Relaxed surfaces of Co (P63/mmc)

Miller indices refer to the conventional cell with roughly a = 2.5 Å, c = 4.0 Å. A slab's termination, or an adsorbate's site, needn't be the most stable one. Unless it was free, the lattice is the bulk crystal's, which may come from another functional.

A (30-32) slab (Co64, net moment 115.8 μB), relaxed in r2SCAN:
64
Lattice="2.4711 0 0 0 25.5818 0 0 0 24.7756" pbc="T T F"
Co 1.236 0.741 7.083
Co 0 24.192 7.084
Co 1.236 19.663 7.73
Co 0 21.88 7.668
Co 1.236 6.839 7.751
Co 0 8.978 7.752
Co 0 2.39 8.34
Co 1.236 17.345 8.34
Co 1.236 4.523 8.361
Co 0 15.123 8.383
Co 0 0.022 9.001
Co 1.236 10.65 8.984
Co 0 12.797 9.005
Co 1.236 23.437 9.05
Co 0 6.126 9.718
Co 1.236 8.282 9.672
Co 0 18.911 9.703
Co 1.236 21.092 9.673
Co 0 16.565 10.346
Co 1.236 1.658 10.354
Co 0 3.807 10.39
Co 1.236 14.396 10.353
Co 0 9.921 11.008
Co 1.236 12.08 11.029
Co 1.236 24.896 11.046
Co 0 22.709 11.058
Co 1.236 5.425 11.743
Co 0 7.581 11.725
Co 1.236 18.185 11.717
Co 0 20.377 11.703
Co 0 0.927 12.395
Co 1.236 3.087 12.395
Co 0 13.696 12.381
Co 1.236 15.856 12.381
Co 0 11.358 13.032
Co 1.236 9.202 13.051
Co 1.236 21.987 13.073
Co 0 24.18 13.059
Co 0 4.702 13.746
Co 0 17.469 13.73
Co 1.236 19.656 13.718
Co 1.236 6.862 13.768
Co 1.236 0.218 14.43
Co 0 2.387 14.422
Co 1.236 12.975 14.386
Co 0 15.125 14.422
Co 0 8.501 15.103
Co 1.236 10.656 15.057
Co 0 21.273 15.103
Co 1.236 23.454 15.073
Co 0 18.928 15.726
Co 1.236 3.986 15.771
Co 0 6.133 15.791
Co 1.236 16.761 15.775
Co 1.236 1.66 16.392
Co 0 12.26 16.415
Co 1.236 14.392 16.436
Co 0 25.02 16.435
Co 1.236 7.805 17.023
Co 0 9.944 17.025
Co 0 22.702 17.045
Co 1.236 20.485 17.108
Co 0 16.042 17.693
Co 1.236 18.173 17.692

A (30-32) slab (Co32, net moment 58 μB), relaxed in r2SCAN:
32
Lattice="2.4711 0 0 0 12.7909 0 0 0 24.1034" pbc="T T F"
Co 1.236 0.72 7.069
Co 0 11.372 7.08
Co 1.236 6.841 7.728
Co 0 9.057 7.678
Co 0 2.376 8.322
Co 1.236 4.52 8.35
Co 0 0.01 8.987
Co 1.236 10.627 9.045
Co 0 6.118 9.701
Co 1.236 8.282 9.687
Co 1.236 1.644 10.337
Co 0 3.799 10.373
Co 1.236 12.095 11.032
Co 0 9.905 11.058
Co 1.236 5.414 11.726
Co 0 7.575 11.724
Co 0 0.919 12.38
Co 1.236 3.081 12.378
Co 0 11.381 13.045
Co 1.236 9.191 13.071
Co 0 4.695 13.73
Co 1.236 6.851 13.766
Co 1.236 0.213 14.417
Co 0 2.376 14.403
Co 0 8.484 15.116
Co 1.236 10.659 15.058
Co 1.236 3.974 15.753
Co 0 6.118 15.781
Co 1.236 1.654 16.376
Co 0 12.228 16.425
Co 1.236 7.774 17.035
Co 0 9.913 17.023

A (30-31) slab (Co30, net moment 54.1 μB), relaxed in r2SCAN:
30
Lattice="2.4711 0 0 1.2356 12.2421 0 0 0 24.2043" pbc="T T F"
Co 1.236 0.87 7.104
Co 1.236 11.002 7.44
Co 1.236 4.799 7.782
Co 2.471 2.719 8.06
Co 1.236 8.798 8.397
Co 2.471 6.666 8.711
Co 2.471 0.475 9.115
Co 2.471 10.606 9.491
Co 2.471 4.469 9.807
Co 1.236 2.331 10.159
Co 2.471 8.427 10.508
Co 1.236 6.292 10.838
Co 1.236 0.134 11.247
Co 1.236 10.243 11.597
Co 1.236 4.083 11.923
Co 2.471 1.959 12.282
Co 1.236 8.041 12.607
Co 2.471 5.907 12.958
Co 1.236 11.992 13.366
Co 2.471 9.856 13.696
Co 2.471 3.711 14.046
Co 1.236 1.573 14.398
Co 2.471 7.677 14.713
Co 1.236 5.566 15.089
Co 2.471 11.618 15.493
Co 1.236 9.485 15.807
Co 1.236 3.323 16.144
Co 2.471 1.243 16.423
Co 1.236 7.282 16.764
Co 2.471 5.172 17.1

A (20-23) slab (Co26, net moment 47.1 μB), relaxed in r2SCAN:
26
Lattice="2.4711 0 0 1.2356 10.2855 0 0 0 24.7483" pbc="T T F"
Co 2.471 1.545 7.175
Co 1.236 3.574 7.734
Co 1.236 5.918 7.873
Co 1.236 0.078 8.629
Co 2.471 8.014 8.554
Co 2.471 2.18 9.394
Co 2.471 4.605 9.547
Co 1.236 6.636 10.185
Co 1.236 9.063 10.362
Co 1.236 0.807 11.009
Co 1.236 3.258 11.201
Co 2.471 5.309 11.896
Co 2.471 7.719 12.026
Co 1.236 9.779 12.722
Co 2.471 1.904 12.853
Co 1.236 3.955 13.547
Co 1.236 6.406 13.74
Co 2.471 8.435 14.386
Co 1.236 0.577 14.563
Co 2.471 2.608 15.201
Co 2.471 5.033 15.355
Co 1.236 7.135 16.119
Co 1.236 9.485 16.195
Co 1.236 1.295 16.875
Co 1.236 3.639 17.014
Co 2.471 5.668 17.574

A (10-13) slab (Co20, net moment 36 μB), relaxed in r2SCAN:
20
Lattice="2.4711 0 0 1.2356 7.5737 0 0 0 24.4268" pbc="T T F"
Co 2.471 0.401 7.176
Co 2.471 3.902 7.287
Co 2.471 6.104 8.089
Co 1.236 2.091 8.314
Co 1.236 4.321 9.297
Co 2.471 0.245 9.461
Co 2.471 2.504 10.421
Co 2.471 6.012 10.579
Co 1.236 0.709 11.565
Co 1.236 4.208 11.749
Co 1.236 6.449 12.678
Co 2.471 2.375 12.862
Co 2.471 4.646 13.848
Co 1.236 0.58 14.006
Co 1.236 2.839 14.966
Co 1.236 6.336 15.13
Co 2.471 0.992 16.113
Co 2.471 4.553 16.337
Co 2.471 6.755 17.14
Co 1.236 2.683 17.25

A (21-33) slab (Co30, net moment 55 μB), relaxed in r2SCAN:
30
Lattice="4.7169 0 0 -0.6473 6.5058 0 0 0 23.8288" pbc="T T F"
Co 1.153 6.423 7.15
Co 3.501 5.513 7.202
Co 3.78 1.338 7.774
Co 1.328 2.128 7.772
Co 0.684 4.302 8.31
Co 3.082 3.574 8.515
Co 0.57 0.05 9.097
Co 2.335 5.887 9.195
Co -0.008 2.354 9.791
Co 2.362 1.639 9.879
Co 4.053 4.631 10.475
Co 1.703 3.934 10.551
Co 4.043 0.405 11.188
Co 1.067 6.219 11.289
Co 3.372 2.678 11.849
Co 1.069 1.988 11.98
Co 2.727 4.952 12.54
Co 0.399 4.26 12.641
Co 2.739 0.732 13.278
Co 0.389 0.035 13.354
Co 2.08 3.026 13.95
Co 4.449 2.311 14.038
Co 1.459 5.285 14.634
Co 3.871 4.615 14.732
Co 1.36 1.092 15.314
Co 3.758 0.364 15.518
Co 3.114 2.538 16.057
Co 0.662 3.328 16.054
Co 0.293 5.658 16.627
Co 2.642 4.748 16.679

A (10-16) slab (Co34, net moment 61.3 μB), relaxed in r2SCAN:
34
Lattice="2.4711 0 0 0 13.4542 0 0 0 25.3105" pbc="T T F"
Co 0 12.976 7.144
Co 1.236 10.935 7.711
Co 0 2.877 8.165
Co 0 8.906 8.337
Co 1.236 0.851 8.674
Co 1.236 6.868 8.971
Co 0 12.23 9.327
Co 0 4.827 9.494
Co 1.236 10.169 9.965
Co 1.236 2.775 10.22
Co 0 8.124 10.6
Co 0 0.732 10.854
Co 1.236 6.086 11.255
Co 1.236 12.148 11.511
Co 0 4.068 11.89
Co 0 10.105 12.15
Co 1.236 2.023 12.528
Co 1.236 8.061 12.782
Co 0 13.434 13.161
Co 0 6.017 13.421
Co 1.236 11.391 13.799
Co 1.236 3.998 14.056
Co 0 9.352 14.456
Co 0 1.96 14.71
Co 1.236 7.309 15.091
Co 1.236 13.369 15.346
Co 0 5.257 15.817
Co 0 11.308 15.983
Co 1.236 3.216 16.34
Co 1.236 9.233 16.636
Co 0 1.178 16.973
Co 0 7.208 17.145
Co 1.236 12.603 17.6
Co 0 10.562 18.166
